Relaxed structures from a DFT study of interstitial B inside the layer in free-standing monolayer 2H-WS2

They can include metastable forms and reference structures, such as a clean host or a free molecule. Learned potentials proposed many of the starting structures, and made any amorphous part.

A slab (BS72W36, charge +2, net moment 1 μB), relaxed in r2SCAN+rVV10:
109
Lattice="19.0199 0 0 -9.5099 16.4717 0 0 0 19" pbc="T T F"
S -0.004 1.833 7.828
S 7.922 15.559 7.828
S 15.794 1.863 7.866
S -7.819 15.496 7.915
S 3.181 1.823 7.987
S 6.346 1.827 7.998
S 9.498 1.831 8
S 12.651 1.838 7.988
S -1.6 4.629 7.956
S 1.583 4.568 7.988
S 4.757 4.577 7.992
S 7.919 4.579 7.996
S 11.079 4.585 7.995
S 14.244 4.597 7.988
S -3.176 7.332 8.004
S 0.002 7.321 8.006
S 3.17 7.322 7.997
S 6.337 7.323 7.995
S 9.505 7.325 7.996
S 12.673 7.331 8
S -4.746 10.063 8.008
S -1.579 10.064 8.011
S 1.587 10.066 8.007
S 4.754 10.066 7.997
S 7.925 10.065 7.992
S 11.101 10.063 7.997
S -6.316 12.79 8.003
S -3.156 12.804 8.01
S 0.005 12.808 8.011
S 3.171 12.81 8.006
S 6.345 12.817 7.989
S 9.522 12.807 7.987
S -4.724 15.547 8.003
S 4.701 15.543 7.957
S -1.578 15.551 8.008
S 1.572 15.557 8.004
B 17.52 0.866 8.352
W 15.739 0.002 9.524
W 1.587 2.731 9.545
W 14.24 2.76 9.543
W 17.378 2.841 9.524
W 7.938 13.733 9.545
W -9.32 16.363 9.509
W 6.353 0.002 9.569
W 9.507 0.005 9.57
W 12.675 0.006 9.556
W 4.756 2.743 9.553
W 7.919 2.751 9.564
W 11.08 2.754 9.559
W -0.009 5.472 9.554
W 3.167 5.486 9.553
W 6.337 5.493 9.559
W 9.5 5.497 9.562
W 12.665 5.499 9.558
W 15.843 5.492 9.556
W -1.585 8.233 9.57
W 1.591 8.232 9.567
W 4.756 8.235 9.561
W 7.921 8.238 9.559
W 11.087 8.238 9.564
W 14.26 8.236 9.57
W -6.335 10.97 9.569
W -3.163 10.976 9.576
W 0.006 10.978 9.575
W 3.176 10.979 9.567
W 6.343 10.987 9.554
W 9.513 10.983 9.553
W -7.907 13.725 9.552
W -4.74 13.718 9.57
W -1.577 13.724 9.576
W 1.588 13.728 9.571
W 4.767 13.744 9.555
W -6.329 16.457 9.552
S -0.03 1.799 11.043
S 7.938 15.599 11.043
S 3.16 1.835 11.112
S 6.336 1.836 11.128
S 9.504 1.839 11.13
S 12.671 1.847 11.118
S 15.827 1.844 11.09
S 1.585 4.545 11.112
S -1.594 4.584 11.14
S 4.75 4.573 11.119
S 7.917 4.582 11.128
S 11.083 4.583 11.125
S 14.246 4.575 11.118
S -3.175 7.317 11.13
S 0.005 7.306 11.124
S 3.173 7.312 11.126
S 6.338 7.322 11.126
S 9.501 7.325 11.128
S 12.669 7.322 11.13
S -4.753 10.061 11.137
S -1.578 10.059 11.139
S 1.594 10.061 11.134
S 4.765 10.068 11.126
S 7.925 10.072 11.119
S 11.088 10.067 11.128
S -6.332 12.8 11.127
S -3.162 12.807 11.141
S 0.01 12.81 11.139
S 3.185 12.815 11.125
S 6.367 12.827 11.113
S 9.501 12.818 11.112
S -4.74 15.556 11.127
S -1.579 15.558 11.138
S 1.586 15.564 11.131
S 4.743 15.561 11.141
S -7.872 15.526 11.172

A slab (BS72W36, net moment 1 μB), relaxed in r2SCAN+rVV10:
109
Lattice="19.0199 0 0 -9.5099 16.4717 0 0 0 19" pbc="T T F"
S 0.049 1.997 7.637
S -7.754 15.512 7.636
S 6.37 1.841 7.92
S 9.531 1.832 7.945
S 3.225 1.861 7.897
S -1.583 4.551 7.938
S 1.609 4.602 7.915
S 4.78 4.594 7.92
S 7.943 4.585 7.937
S 11.107 4.573 7.947
S -3.169 7.313 7.929
S 0.003 7.32 7.922
S 3.18 7.335 7.93
S 6.353 7.336 7.944
S 9.514 7.331 7.946
S 12.68 7.32 7.937
S -4.761 10.069 7.929
S -1.584 10.066 7.927
S 1.589 10.071 7.942
S -6.359 12.823 7.937
S -3.168 12.813 7.922
S 0.007 12.811 7.942
S -4.719 15.563 7.915
S -1.567 15.557 7.93
S 12.698 1.817 7.977
S 15.861 1.772 8.026
S 14.271 4.551 7.951
S 4.758 10.077 7.963
S 7.923 10.086 7.976
S 11.078 10.082 7.95
S 3.179 12.815 7.981
S 6.344 12.831 8.034
S 9.466 12.849 8.024
S 4.775 15.549 8.034
S 1.596 15.552 7.963
B 0.653 0.375 8.209
S 7.989 15.593 8.254
W 3.178 0.009 9.448
W 1.598 2.747 9.448
W 6.355 0.008 9.483
W 9.51 0.001 9.508
W -1.542 2.73 9.522
W 11.103 2.748 9.518
W 14.273 2.743 9.543
W 4.782 2.76 9.476
W 7.939 2.752 9.497
W -3.163 5.485 9.496
W 0.008 5.487 9.481
W 3.186 5.498 9.483
W 6.354 5.498 9.497
W 9.521 5.496 9.506
W 12.689 5.492 9.506
W -4.751 8.237 9.492
W -1.583 8.232 9.487
W 1.584 8.233 9.493
W 4.757 8.234 9.508
W 7.932 8.24 9.518
W 11.102 8.242 9.505
W -6.341 10.989 9.496
W -3.171 10.983 9.487
W -0.006 10.977 9.499
W 3.16 10.972 9.526
W 9.513 10.988 9.542
W -4.753 13.734 9.481
W -1.588 13.726 9.493
W 1.573 13.721 9.526
W -7.917 13.77 9.521
W 6.327 10.968 9.551
W 4.73 13.711 9.585
W 3.153 16.465 9.552
W 7.891 13.692 9.659
W 6.294 16.457 9.66
W 9.409 16.415 10.092
S 3.184 1.837 11.013
S 1.606 4.569 11.026
S 0 7.311 11.049
S -3.178 12.815 11.049
S -4.75 15.577 11.026
S 6.347 1.836 11.051
S 9.509 1.834 11.071
S 12.672 1.841 11.1
S 15.861 1.878 11.131
S -1.572 4.583 11.056
S 4.765 4.577 11.051
S 7.934 4.58 11.063
S 11.103 4.585 11.072
S 14.275 4.592 11.077
S -3.164 7.321 11.052
S 3.166 7.313 11.058
S 6.344 7.316 11.071
S 9.523 7.322 11.072
S 12.691 7.327 11.062
S 1.566 10.05 11.069
S 4.734 10.038 11.092
S -4.751 10.07 11.052
S -1.594 10.06 11.053
S 7.931 10.052 11.099
S 11.115 10.065 11.076
S -6.327 12.818 11.055
S -0.023 12.801 11.069
S 3.126 12.785 11.11
S 9.558 12.796 11.13
S -1.594 15.556 11.058
S 1.551 15.551 11.092
S 0.041 1.978 11.186
S 6.282 12.743 11.162
S -7.777 15.518 11.184
S 4.668 15.539 11.163
S 7.685 15.416 11.364

A slab (BS72W36, net moment 1 μB), relaxed in r2SCAN+rVV10:
109
Lattice="19.0199 0 0 -9.5099 16.4717 0 0 0 19" pbc="T T F"
S -7.603 15.443 7.598
S 0.06 1.817 7.923
S 3.264 1.889 7.95
S 6.4 1.838 8.018
S -1.596 4.537 8.046
S 1.594 4.592 7.993
S 4.791 4.599 8
S 7.952 4.58 8.035
S -3.171 7.31 8.027
S -0.004 7.311 8.018
S 3.174 7.332 8.008
S 6.351 7.331 8.018
S 9.517 7.321 8.023
S 12.685 7.311 8.028
S -4.745 10.059 8.008
S -1.578 10.061 8.024
S 1.581 10.069 8.034
S 4.742 10.074 8.032
S 7.911 10.077 8.018
S 11.088 10.07 8
S -6.31 12.794 7.969
S -3.139 12.805 8.011
S 9.462 12.848 8.015
S -4.635 15.554 7.969
S -1.542 15.556 8.045
S 9.54 1.828 8.069
S 12.689 1.817 8.109
S 14.263 4.547 8.068
S 11.108 4.565 8.059
S 0.012 12.812 8.052
S 3.161 12.818 8.077
S 6.306 12.827 8.081
S 1.592 15.556 8.091
S 4.728 15.558 8.135
S 15.833 1.783 8.151
S 7.841 15.587 8.179
B 0.969 0.229 8.387
W 3.238 0.004 9.455
W 1.632 2.758 9.542
W -4.74 13.734 9.544
W -7.915 13.751 9.493
W 6.37 0.004 9.584
W 9.511 -0.001 9.637
W 4.799 2.762 9.555
W 7.945 2.755 9.608
W 11.099 2.751 9.645
W -3.173 5.494 9.605
W 0.004 5.478 9.577
W 3.186 5.495 9.558
W 6.357 5.503 9.582
W 9.52 5.503 9.603
W 12.685 5.498 9.615
W -4.755 8.242 9.583
W -1.585 8.23 9.584
W 1.584 8.228 9.58
W 4.758 8.235 9.581
W 7.932 8.246 9.581
W 11.099 8.247 9.577
W -6.338 10.992 9.552
W -3.169 10.979 9.578
W -0.005 10.972 9.601
W 3.159 10.968 9.612
W 6.327 10.968 9.602
W 9.507 10.997 9.564
W -1.581 13.722 9.603
W 1.572 13.716 9.642
W -1.562 2.746 9.658
W 14.259 2.749 9.673
W 4.721 13.713 9.67
W 7.893 13.714 9.654
W 3.14 16.465 9.685
W 6.268 16.424 9.757
W 18.655 0.128 9.935
S -7.937 15.593 11.036
S 3.196 1.809 11.069
S 1.618 4.574 11.115
S 4.766 4.579 11.13
S 0.004 7.307 11.141
S 3.174 7.309 11.135
S 6.348 7.329 11.144
S 9.518 7.344 11.15
S -4.768 10.083 11.134
S 7.941 10.073 11.144
S 11.098 10.09 11.123
S -6.36 12.848 11.084
S -3.192 12.812 11.138
S 9.569 12.824 11.119
S -4.773 15.567 11.102
S 6.345 1.839 11.15
S 9.502 1.84 11.196
S 12.663 1.845 11.233
S -1.584 4.601 11.172
S 7.93 4.594 11.162
S 11.095 4.602 11.184
S 14.268 4.608 11.194
S -3.171 7.335 11.153
S 12.679 7.347 11.154
S 1.572 10.04 11.161
S 4.749 10.041 11.162
S -1.597 10.057 11.151
S -0.024 12.79 11.181
S 3.138 12.771 11.208
S 6.319 12.753 11.199
S -1.6 15.549 11.176
S 1.545 15.539 11.223
S 15.843 1.86 11.255
S 0.056 2 11.275
S 4.667 15.515 11.281
S 7.774 15.389 11.402

A slab (BS72W36, net moment 1 μB), relaxed in r2SCAN+rVV10:
109
Lattice="19.0199 0 0 -9.5099 16.4717 0 0 0 19" pbc="T T F"
S 4.555 15.44 7.837
S 3.234 1.845 7.92
S 6.365 1.834 7.933
S 9.507 1.821 7.933
S 12.667 1.798 7.928
S 15.875 1.785 7.904
S 0.14 1.91 7.866
S 1.63 4.622 7.92
S 4.784 4.592 7.932
S 7.94 4.58 7.93
S 11.103 4.567 7.923
S 14.28 4.56 7.913
S -1.553 4.671 7.852
S -3.169 7.331 7.922
S 3.186 7.34 7.933
S 6.352 7.331 7.93
S 9.517 7.324 7.922
S 12.685 7.319 7.918
S 0.015 7.351 7.925
S -4.755 10.066 7.925
S -1.593 10.066 7.933
S 1.569 10.06 7.938
S 4.746 10.067 7.933
S 7.923 10.076 7.923
S 11.096 10.071 7.919
S -6.33 12.806 7.923
S -3.174 12.803 7.933
S -0.029 12.794 7.941
S 3.11 12.764 7.941
S 6.306 12.815 7.928
S 9.505 12.832 7.914
S -7.825 15.536 7.852
S -1.598 15.544 7.938
S 1.514 15.527 7.941
S -4.721 15.554 7.926
S 7.899 15.6 7.904
B 17.22 0.791 9.026
W -1.511 2.905 9.429
W -9.334 16.455 9.429
W 3.208 -0.001 9.479
W 6.349 0.002 9.5
W 11.096 2.734 9.486
W 14.27 2.722 9.471
W 1.657 2.786 9.472
W 4.792 2.759 9.494
W 7.94 2.751 9.497
W -3.144 5.491 9.471
W 0.019 5.523 9.478
W 3.201 5.514 9.494
W 6.363 5.503 9.495
W 9.524 5.494 9.487
W 12.695 5.484 9.476
W -4.757 8.236 9.485
W -1.584 8.239 9.492
W 1.592 8.242 9.5
W 4.768 8.244 9.497
W 7.936 8.246 9.487
W 11.1 8.238 9.482
W -6.34 10.979 9.485
W -3.179 10.975 9.497
W -0.017 10.969 9.506
W 3.148 10.956 9.506
W 6.332 10.987 9.486
W 9.512 10.996 9.476
W -7.911 13.748 9.472
W -4.751 13.725 9.492
W -1.603 13.716 9.506
W 1.541 13.7 9.51
W 4.677 13.694 9.499
W 7.908 13.742 9.471
W 6.006 16.278 9.468
W 3.103 16.419 9.499
W -0.033 16.464 9.506
S 3.208 1.841 11.046
S 12.685 1.821 11.039
S 15.881 1.796 10.959
S 0.065 1.867 11.005
S 1.614 4.602 11.045
S 11.114 4.572 11.042
S 14.283 4.551 11.028
S -3.173 7.313 11.043
S 9.522 7.327 11.048
S 12.684 7.312 11.043
S 7.932 10.083 11.043
S 11.09 10.073 11.043
S -6.348 12.811 11.044
S 6.335 12.82 11.04
S 9.499 12.838 11.028
S 7.912 15.599 10.96
S 6.36 1.837 11.063
S 9.516 1.834 11.062
S -1.559 4.621 11.072
S 4.782 4.59 11.058
S 7.946 4.586 11.057
S 0.006 7.331 11.057
S 3.187 7.333 11.063
S 6.36 7.333 11.057
S -4.765 10.059 11.054
S -1.602 10.055 11.065
S 1.569 10.053 11.073
S 4.762 10.068 11.062
S -3.187 12.801 11.065
S -0.033 12.792 11.077
S 3.122 12.767 11.074
S -1.604 15.548 11.073
S 1.523 15.536 11.074
S -7.872 15.556 11.073
S -4.742 15.556 11.057
S 4.603 15.468 11.163

A slab (BS72W36, net moment 1 μB), relaxed in r2SCAN+rVV10:
109
Lattice="19.0199 0 0 -9.5099 16.4717 0 0 0 19" pbc="T T F"
S -7.521 15.279 7.588
S 0.106 1.713 8.006
S 3.211 1.865 8.087
S 4.763 4.59 8.144
S 11.095 10.048 8.139
S -6.277 12.739 8.095
S -3.127 12.792 8.147
S 9.473 12.813 8.117
S -4.644 15.547 8.103
B 1.015 0.12 8.174
S 6.373 1.836 8.153
S 9.529 1.831 8.202
S 12.687 1.833 8.24
S -1.602 4.543 8.224
S 1.565 4.591 8.156
S 7.936 4.575 8.175
S 11.102 4.569 8.205
S 14.261 4.562 8.233
S -3.169 7.306 8.193
S -0.01 7.312 8.184
S 3.164 7.33 8.159
S 6.34 7.322 8.161
S 9.512 7.312 8.169
S 12.684 7.305 8.185
S -4.734 10.039 8.16
S -1.573 10.055 8.178
S 1.584 10.07 8.178
S 4.745 10.073 8.168
S 7.911 10.064 8.15
S 0.019 12.811 8.188
S 3.17 12.824 8.2
S 6.317 12.829 8.187
S -1.545 15.554 8.177
S 1.598 15.564 8.217
S 4.752 15.581 8.246
S 15.848 1.841 8.281
S 7.885 15.596 8.267
W -7.891 13.723 9.587
W -6.324 16.442 9.572
W 6.36 0 9.714
W 1.577 2.739 9.686
W 4.764 2.747 9.692
W 7.927 2.748 9.742
W 3.172 5.491 9.709
W 6.339 5.492 9.724
W 9.507 5.495 9.748
W -4.756 8.235 9.745
W -1.586 8.235 9.75
W 1.584 8.235 9.735
W 4.754 8.236 9.724
W 7.925 8.239 9.722
W 11.093 8.239 9.727
W -6.333 10.969 9.697
W -3.163 10.977 9.727
W 0.002 10.978 9.746
W 3.168 10.98 9.746
W 6.336 10.98 9.727
W 9.512 10.986 9.691
W -4.735 13.717 9.671
W -1.577 13.722 9.737
W 7.922 13.723 9.74
W 9.512 0.001 9.766
W 12.667 0.004 9.803
W 15.823 0.009 9.841
W 11.089 2.75 9.783
W 14.249 2.752 9.821
W -3.178 5.503 9.782
W -0.01 5.486 9.751
W 12.673 5.497 9.773
W 1.584 13.725 9.768
W 4.745 13.728 9.777
W 18.885 0.108 9.9
W 17.397 2.794 9.87
S 3.165 1.772 11.199
S -6.355 12.833 11.211
S 9.57 12.831 11.226
S -7.907 15.542 11.159
S -4.791 15.56 11.215
S 6.32 1.829 11.281
S 9.489 1.834 11.329
S 1.606 4.561 11.27
S 4.747 4.563 11.271
S 7.912 4.582 11.302
S 11.078 4.592 11.332
S -3.177 7.345 11.324
S 0.008 7.322 11.306
S 3.173 7.311 11.284
S 6.339 7.323 11.285
S 9.504 7.337 11.295
S 12.668 7.344 11.312
S -4.763 10.081 11.287
S -1.589 10.07 11.305
S 1.586 10.058 11.306
S 4.76 10.057 11.295
S 7.939 10.078 11.274
S 11.09 10.086 11.267
S -3.187 12.817 11.277
S -0.01 12.803 11.315
S 3.164 12.794 11.328
S 6.351 12.789 11.306
S 1.564 15.548 11.345
S -1.602 15.551 11.306
S 12.651 1.836 11.369
S 15.816 1.844 11.412
S 0.021 1.943 11.373
S -1.594 4.635 11.371
S 14.25 4.604 11.356
S 4.721 15.538 11.373
S 7.866 15.478 11.407

A slab (BS72W36, charge +1), relaxed in r2SCAN+rVV10:
109
Lattice="19.0199 0 0 -9.5099 16.4717 0 0 0 19" pbc="T T F"
S -7.36 15.239 7.469
S 6.368 1.842 8.295
S 3.15 1.875 8.252
S 1.559 4.602 8.329
S 4.754 4.6 8.3
S 7.935 4.584 8.326
S 3.159 7.338 8.327
S 6.337 7.329 8.316
S 9.513 7.318 8.326
S -4.723 10.036 8.334
S 11.105 10.046 8.295
S 4.74 10.077 8.327
S 7.909 10.065 8.3
S -6.246 12.707 8.258
S -3.115 12.786 8.313
S 6.309 12.83 8.33
S 9.467 12.816 8.253
S -4.611 15.538 8.259
S -1.537 15.554 8.335
S 9.527 1.837 8.354
S 12.679 1.843 8.388
S -0.063 1.874 8.369
S 15.823 1.852 8.407
S -1.61 4.589 8.381
S 11.101 4.578 8.361
S 14.259 4.579 8.388
S -3.169 7.317 8.371
S -0.01 7.328 8.358
S 12.688 7.313 8.353
S -1.57 10.059 8.356
S 1.582 10.074 8.351
S 0.019 12.812 8.356
S 3.164 12.827 8.358
S 1.594 15.567 8.371
S 4.736 15.582 8.382
S 7.861 15.599 8.369
B -8.474 15.88 8.508
W -7.886 13.749 9.703
W -6.334 16.436 9.702
W 4.753 2.747 9.832
W 9.513 10.992 9.832
W -4.724 13.715 9.829
W 6.368 0.011 9.865
W 9.513 0.01 9.922
W 12.666 0.012 9.95
W 1.572 2.761 9.874
W 7.922 2.755 9.89
W 11.086 2.758 9.935
W -0.008 5.504 9.923
W 3.169 5.499 9.877
W 6.338 5.497 9.877
W 9.504 5.5 9.903
W 12.67 5.502 9.935
W 15.838 5.506 9.949
W -4.756 8.238 9.922
W -1.585 8.241 9.93
W 1.586 8.242 9.91
W 4.755 8.242 9.886
W 7.924 8.245 9.877
W 11.091 8.244 9.89
W -6.33 10.962 9.865
W -3.16 10.981 9.904
W 0.005 10.985 9.922
W 3.17 10.987 9.91
W 6.338 10.988 9.877
W -1.574 13.728 9.905
W 1.586 13.734 9.93
W 4.745 13.736 9.924
W 7.91 13.739 9.875
W 15.816 0.012 9.964
W 18.9 0.075 10.005
W 14.248 2.762 9.964
W 17.413 2.779 9.964
S 3.173 1.76 11.343
S 9.579 12.853 11.343
S -7.884 15.54 11.331
S 6.312 1.84 11.426
S 4.749 4.558 11.423
S 6.342 7.326 11.443
S 7.943 10.089 11.423
S 11.079 10.096 11.426
S -6.367 12.85 11.356
S -3.185 12.827 11.449
S -4.796 15.57 11.356
S 9.485 1.845 11.482
S 12.655 1.844 11.517
S 15.832 1.848 11.531
S 0.024 1.915 11.527
S -1.588 4.612 11.513
S 1.606 4.577 11.451
S 7.908 4.585 11.454
S 11.072 4.596 11.49
S 14.246 4.601 11.517
S -3.176 7.343 11.501
S 0.01 7.331 11.487
S 3.182 7.318 11.454
S 9.499 7.341 11.454
S 12.66 7.346 11.481
S -4.765 10.086 11.464
S -1.586 10.077 11.485
S 1.593 10.068 11.479
S 4.768 10.067 11.454
S -0.005 12.816 11.485
S 3.171 12.807 11.487
S 6.354 12.801 11.452
S 7.868 15.503 11.527
S -1.601 15.565 11.465
S 1.568 15.561 11.502
S 4.727 15.551 11.514

A slab (BS72W36, charge +1), relaxed in r2SCAN+rVV10:
109
Lattice="19.0199 0 0 -9.5099 16.4717 0 0 0 19" pbc="T T F"
S 15.872 1.797 7.824
S 0.207 1.949 7.831
S 4.533 15.427 7.839
S 7.908 15.59 7.825
S 12.655 1.792 7.933
S 3.262 1.855 7.929
S 14.278 4.549 7.915
S -1.538 4.635 7.877
S 1.654 4.641 7.929
S 11.1 4.567 7.935
S -3.165 7.316 7.934
S 0.017 7.343 7.94
S 9.518 7.324 7.937
S 12.685 7.316 7.929
S -4.758 10.063 7.939
S 7.921 10.074 7.935
S 11.094 10.072 7.929
S -6.341 12.817 7.934
S 6.296 12.807 7.933
S 9.495 12.835 7.915
S -7.849 15.566 7.877
S -4.726 15.559 7.941
S 6.373 1.837 7.955
S 9.503 1.818 7.952
S 4.797 4.599 7.952
S 7.944 4.581 7.95
S 3.193 7.345 7.955
S 6.355 7.333 7.95
S -1.596 10.06 7.953
S 1.566 10.055 7.961
S 4.742 10.065 7.952
S -3.18 12.804 7.953
S -0.035 12.79 7.964
S 3.102 12.757 7.96
S -1.603 15.544 7.961
S 1.504 15.523 7.96
B 17.131 0.738 8.746
W 0.129 0.08 9.411
W -1.451 2.816 9.411
W 5.99 16.269 9.45
W 3.203 0.015 9.488
W 6.344 0.004 9.522
W 11.097 2.733 9.499
W 14.264 2.709 9.47
W 1.682 2.8 9.476
W 4.804 2.767 9.516
W 7.945 2.754 9.52
W -3.146 5.464 9.474
W 0.03 5.511 9.488
W 3.214 5.521 9.516
W 6.37 5.507 9.518
W 9.529 5.496 9.504
W 12.698 5.477 9.484
W -1.584 8.226 9.507
W 1.591 8.236 9.522
W 4.773 8.248 9.52
W 7.94 8.248 9.504
W 11.102 8.239 9.494
W 14.264 8.226 9.495
W -3.185 10.972 9.514
W -0.022 10.965 9.529
W 3.146 10.953 9.528
W 6.331 10.988 9.499
W 9.508 11.002 9.485
W 12.671 10.984 9.496
W -4.762 13.731 9.507
W -1.61 13.715 9.529
W 1.538 13.698 9.532
W 4.678 13.69 9.51
W 7.894 13.742 9.47
W -7.935 13.76 9.475
W 3.101 16.422 9.51
W -0.035 16.464 9.529
S 15.893 1.778 10.935
S 7.902 15.619 10.935
S 12.691 1.823 11.049
S 0.085 1.878 11.011
S 14.287 4.53 11.032
S -1.556 4.563 11.044
S 6.34 12.824 11.049
S 9.483 12.852 11.033
S -7.92 15.587 11.045
S 3.218 1.847 11.063
S 6.366 1.839 11.087
S 9.521 1.835 11.084
S 1.624 4.608 11.063
S 4.792 4.596 11.085
S 7.955 4.589 11.08
S 11.12 4.571 11.057
S -3.173 7.289 11.051
S 0.002 7.314 11.073
S 3.191 7.337 11.087
S 6.368 7.338 11.08
S 9.528 7.33 11.065
S 12.686 7.306 11.054
S -1.609 10.045 11.082
S 1.565 10.048 11.095
S -4.774 10.054 11.065
S 4.765 10.072 11.083
S 7.935 10.088 11.057
S 11.086 10.077 11.054
S -6.368 12.824 11.051
S -3.2 12.8 11.083
S -0.038 12.789 11.099
S 3.124 12.769 11.094
S -1.609 15.547 11.095
S 1.526 15.536 11.094
S -4.759 15.56 11.074
S 4.62 15.478 11.176

A slab (BS72W36, charge +1), relaxed in HSE06:
109
Lattice="18.9535 0 0 -9.4768 16.4142 0 0 0 19" pbc="T T F"
S 15.815 1.788 7.835
S 0.206 1.942 7.842
S 4.503 15.366 7.847
S 7.877 15.537 7.836
S 3.251 1.849 7.941
S 12.607 1.786 7.941
S 14.227 4.536 7.923
S -1.532 4.625 7.884
S 1.648 4.626 7.94
S 11.059 4.551 7.946
S -3.155 7.292 7.944
S 9.483 7.298 7.95
S 12.639 7.291 7.94
S 7.892 10.037 7.946
S 11.055 10.036 7.941
S -6.318 12.771 7.946
S 6.271 12.76 7.941
S 9.463 12.788 7.924
S -7.817 15.511 7.885
S 6.35 1.83 7.968
S 9.467 1.811 7.964
S 4.78 4.583 7.965
S 7.915 4.565 7.963
S 0.016 7.319 7.951
S 3.18 7.319 7.967
S 6.332 7.306 7.963
S -4.743 10.028 7.951
S -1.593 10.025 7.965
S 1.557 10.019 7.973
S 4.723 10.029 7.963
S -0.039 12.744 7.976
S 3.084 12.708 7.969
S -3.171 12.758 7.965
S -4.709 15.504 7.953
S -1.601 15.489 7.974
S 1.492 15.466 7.969
B 17.07 0.736 8.765
W 0.131 0.08 9.414
W -1.445 2.809 9.413
W 5.966 16.211 9.445
W 3.193 0.014 9.495
W 6.32 0.004 9.531
W 7.916 2.743 9.529
W 11.057 2.723 9.505
W 14.214 2.701 9.471
W 1.676 2.791 9.482
W 4.786 2.757 9.524
W -3.135 5.445 9.479
W 0.029 5.493 9.494
W 3.201 5.502 9.523
W 6.347 5.488 9.527
W 9.494 5.476 9.512
W 12.653 5.458 9.49
W -1.58 8.197 9.514
W 1.584 8.207 9.529
W 4.755 8.219 9.528
W 7.911 8.219 9.512
W 11.062 8.21 9.502
W 14.213 8.197 9.503
W -3.175 10.933 9.522
W -0.024 10.925 9.537
W 3.132 10.914 9.535
W 6.307 10.949 9.505
W 12.626 10.945 9.503
W 9.474 10.964 9.491
W 1.528 13.649 9.539
W 4.656 13.637 9.512
W -7.908 13.712 9.48
W -4.747 13.682 9.515
W -1.606 13.666 9.537
W 7.866 13.694 9.472
W -0.038 16.405 9.536
W 3.082 16.364 9.512
S 15.841 1.765 10.923
S 7.87 15.572 10.924
S 12.648 1.815 11.047
S 0.084 1.873 11.009
S -1.55 4.547 11.044
S 14.237 4.512 11.032
S 6.316 12.781 11.047
S 9.447 12.809 11.033
S -7.893 15.534 11.045
S 3.205 1.84 11.065
S 6.342 1.833 11.091
S 9.487 1.828 11.086
S 1.616 4.592 11.065
S 4.774 4.58 11.088
S 7.926 4.573 11.084
S 11.081 4.555 11.059
S -3.163 7.261 11.053
S 0 7.289 11.076
S 3.179 7.312 11.09
S 6.344 7.313 11.084
S 9.493 7.304 11.069
S 12.641 7.279 11.057
S -4.759 10.018 11.069
S -1.605 10.009 11.086
S 1.558 10.012 11.098
S 4.747 10.037 11.086
S 11.045 10.042 11.057
S 7.905 10.054 11.059
S -0.04 12.743 11.103
S 3.109 12.723 11.095
S -6.349 12.779 11.054
S -3.191 12.754 11.087
S -4.744 15.506 11.077
S -1.606 15.492 11.099
S 1.518 15.481 11.096
S 4.598 15.421 11.165

A slab (BS72W36, net moment 1 μB), relaxed in HSE06:
109
Lattice="18.9535 0 0 -9.4768 16.4142 0 0 0 19" pbc="T T F"
S 0.045 1.995 7.649
S -7.723 15.452 7.645
S 6.345 1.835 7.922
S 9.496 1.826 7.945
S 3.21 1.854 7.902
S -1.578 4.535 7.94
S 1.602 4.584 7.919
S 4.761 4.578 7.922
S 7.914 4.569 7.938
S 11.067 4.557 7.947
S -3.159 7.287 7.93
S 0.003 7.295 7.924
S 3.168 7.309 7.932
S 6.33 7.31 7.945
S 9.48 7.305 7.947
S 12.635 7.295 7.938
S -4.745 10.035 7.93
S -1.579 10.031 7.928
S 1.583 10.036 7.943
S -6.338 12.78 7.939
S -3.157 12.769 7.923
S 0.006 12.767 7.943
S -4.705 15.51 7.918
S -1.563 15.503 7.932
S 12.653 1.811 7.977
S 15.804 1.765 8.028
S 14.22 4.536 7.952
S 4.741 10.042 7.963
S 11.039 10.046 7.951
S 7.895 10.051 7.977
S 3.168 12.772 7.981
S 6.322 12.787 8.034
S 9.43 12.804 8.026
S 1.59 15.499 7.963
S 4.758 15.496 8.035
B 0.652 0.372 8.211
S 7.969 15.544 8.26
W 3.166 0.01 9.448
W 1.592 2.737 9.45
W 6.332 0.009 9.48
W 9.476 0.001 9.505
W -1.539 2.72 9.521
W 4.763 2.75 9.474
W 7.91 2.743 9.494
W 11.063 2.739 9.514
W 14.222 2.735 9.54
W -3.152 5.466 9.494
W 0.008 5.469 9.48
W 3.174 5.479 9.48
W 6.33 5.479 9.494
W 9.487 5.477 9.502
W 12.644 5.473 9.502
W -4.735 8.209 9.488
W -1.578 8.204 9.484
W 1.578 8.204 9.49
W 4.739 8.206 9.505
W 7.904 8.211 9.514
W 11.062 8.213 9.502
W -3.161 10.945 9.483
W -0.006 10.939 9.496
W 3.149 10.935 9.522
W 6.304 10.93 9.547
W 9.48 10.949 9.539
W -6.319 10.951 9.493
W -7.89 13.721 9.518
W -4.736 13.686 9.478
W -1.583 13.678 9.49
W 1.567 13.673 9.522
W 3.141 16.408 9.548
W 4.714 13.664 9.581
W 7.864 13.643 9.655
W 6.271 16.402 9.656
W 9.382 16.362 10.094
S 3.173 1.831 11.008
S 6.325 1.83 11.043
S -1.568 4.567 11.049
S 1.6 4.554 11.021
S 4.747 4.562 11.043
S -3.154 7.296 11.044
S -0.001 7.287 11.042
S -4.735 10.035 11.044
S -1.589 10.026 11.045
S -6.305 12.773 11.048
S -3.167 12.77 11.042
S -4.733 15.522 11.019
S 9.475 1.828 11.062
S 12.626 1.835 11.091
S 15.803 1.873 11.123
S 7.905 4.564 11.055
S 11.064 4.569 11.064
S 14.224 4.577 11.069
S 3.154 7.288 11.05
S 6.321 7.291 11.062
S 9.489 7.297 11.063
S 12.646 7.301 11.054
S 1.56 10.016 11.061
S 4.717 10.004 11.084
S 7.902 10.017 11.09
S 11.076 10.029 11.068
S 3.115 12.741 11.102
S 9.524 12.75 11.121
S -0.023 12.757 11.061
S -1.588 15.502 11.05
S 1.545 15.497 11.084
S 0.041 1.981 11.187
S 6.259 12.699 11.153
S -7.742 15.459 11.184
S 4.65 15.485 11.154
S 7.654 15.361 11.355
